Relaxed crystal structures

Ba2Pd(AsO4)2 (C2/m), relaxed in r2SCAN+rVV10:
{"group": "C2/m", "cell": {"a": 12.405, "b": 5.346, "c": 7.044, "beta": 106.32}, "sites": [["Ba", "4i", 0.3279, 0, 0.2853], ["Pd", "2a", 0, 0, 0], ["As", "4i", 0.3636, 0, 0.7949], ["O", "4i", 0.2324, 0, 0.6416], ["O", "4i", 0.4571, 0, 0.6666], ["O", "8j", 0.1276, 0.2484, 0.0494]]}

Sb6O13 (Imm2), relaxed in r2SCAN+rVV10:
{"group": "Imm2", "cell": {"a": 7.211, "b": 7.242, "c": 10.39}, "sites": [["Sb", "4c", 0.2363, 0, 0], ["Sb", "4c", 0.2503, 0, 0.4888], ["Sb", "4d", 0, 0.2526, 0.2427], ["O", "2a", 0, 0, 0.1701], ["O", "2a", 0, 0, 0.5562], ["O", "2a", 0, 0, 0.9117], ["O", "2b", 0, 0.5, 0.3083], ["O", "2b", 0, 0.5, 0.9224], ["O", "8e", 0.1912, 0.2888, 0.1084], ["O", "8e", 0.1965, 0.209, 0.3693]]}

Sb6O13 (Cm), relaxed in r2SCAN+rVV10:
{"group": "Cm", "cell": {"a": 12.755, "b": 7.215, "c": 7.37, "beta": 125.13}, "sites": [["Sb", "2a", 0, 0, 0], ["Sb", "2a", 0.0107, 0, 0.514], ["Sb", "4b", 0.2537, 0.2508, 0.5215], ["Sb", "4b", 0.256, 0.2608, 0.0719], ["O", "2a", 0.0701, 0, 0.8226], ["O", "2a", 0.3174, 0, 0.5653], ["O", "2a", 0.6724, 0, 0.9789], ["O", "2a", 0.6876, 0, 0.4389], ["O", "2a", 0.9371, 0, 0.1907], ["O", "4b", 0.1256, 0.2018, 0.5788], ["O", "4b", 0.1388, 0.1915, 0.1824], ["O", "4b", 0.3699, 0.3118, 0.4164], ["O", "4b", 0.3812, 0.3011, 0.8341]]}

BaCd2O3 (Pmmn), relaxed in r2SCAN+rVV10:
{"group": "Pmmn", "origin": 2, "cell": {"a": 4.613, "b": 11.483, "c": 3.582}, "sites": [["Ba", "2a", 0.25, 0.25, 0.2342], ["Cd", "4e", 0.25, 0.5633, 0.2571], ["O", "2b", 0.25, 0.75, 0.3707], ["O", "4e", 0.25, 0.0595, 0.7611]]}

MgCd3Te4 (Amm2), relaxed in r2SCAN+rVV10:
{"group": "Amm2", "cell": {"a": 4.596, "b": 9.184, "c": 12.992}, "sites": [["Mg", "2a", 0, 0, 0], ["Cd", "2a", 0, 0, 0.498], ["Cd", "4e", 0.5, 0.2488, 0.249], ["Te", "2b", 0.5, 0, 0.1212], ["Te", "2b", 0.5, 0, 0.6239], ["Te", "4d", 0, 0.247, 0.8752]]}
